Relaxed crystal structures

CdTa2S4 (P3m1), relaxed in r2SCAN+rVV10:
{"group": "P3m1", "cell": {"a": 3.303, "c": 14.881}, "sites": [["Cd", "1a", 0, 0, 0], ["Ta", "1a", 0, 0, 0.293], ["Ta", "1b", "1/3", "2/3", 0.7062], ["S", "1a", 0, 0, 0.6024], ["S", "1a", 0, 0, 0.8113], ["S", "1b", "1/3", "2/3", 0.1876], ["S", "1b", "1/3", "2/3", 0.397]]}

CuTa2S4 (Pmc21), relaxed in r2SCAN+rVV10:
{"group": "Pmc2_1", "cell": {"a": 3.349, "b": 5.778, "c": 12.937}, "sites": [["Ta", "2a", 0, 0.3258, 0.2509], ["Ta", "2b", 0.5, 0.8394, 0.25], ["S", "2a", 0, 0.6706, 0.1323], ["S", "2a", 0, 0.6654, 0.368], ["S", "2b", 0.5, 0.1604, 0.127], ["S", "2b", 0.5, 0.1673, 0.3712], ["Cu", "2a", 0, 0.342, 0.0359]]}

HgTa2S4 (R-3m), relaxed in r2SCAN+rVV10:
{"group": "R-3m", "cell": {"a": 3.306, "c": 45.776}, "sites": [["Hg", "3a", 0, 0, 0], ["Ta", "6c", 0, 0, 0.4338], ["S", "6c", 0, 0, 0.0664], ["S", "6c", 0, 0, 0.1343]]}

Ta2S4I (P-3m1), relaxed in r2SCAN+rVV10:
{"group": "P-3m1", "cell": {"a": 3.331, "c": 16.116}, "sites": [["I", "1a", 0, 0, 0], ["Ta", "2c", 0, 0, 0.311], ["S", "2d", "1/3", "2/3", 0.2144], ["S", "2d", "1/3", "2/3", 0.4072]]}

Ta2TeS4 (P-3m1), relaxed in r2SCAN+rVV10:
{"group": "P-3m1", "cell": {"a": 3.302, "c": 16.183}, "sites": [["Te", "1a", 0, 0, 0], ["Ta", "2c", 0, 0, 0.3113], ["S", "2d", "1/3", "2/3", 0.2146], ["S", "2d", "1/3", "2/3", 0.4077]]}

BiNb2S4 (P-3m1), relaxed in r2SCAN+rVV10:
{"group": "P-3m1", "cell": {"a": 3.363, "c": 14.192}, "sites": [["Bi", "1a", 0, 0, 0], ["Nb", "2c", 0, 0, 0.2926], ["S", "2d", "1/3", "2/3", 0.1823], ["S", "2d", "1/3", "2/3", 0.3999]]}

Ta2S4I (P3m1), relaxed in r2SCAN+rVV10:
{"group": "P3m1", "cell": {"a": 3.346, "c": 15.86}, "sites": [["I", "1a", 0, 0, 0], ["S", "1b", "1/3", "2/3", 0.217], ["Ta", "1a", 0, 0, 0.3143], ["S", "1b", "1/3", "2/3", 0.4119], ["S", "1c", "2/3", "1/3", 0.594], ["Ta", "1a", 0, 0, 0.6901], ["S", "1b", "1/3", "2/3", 0.7865]]}
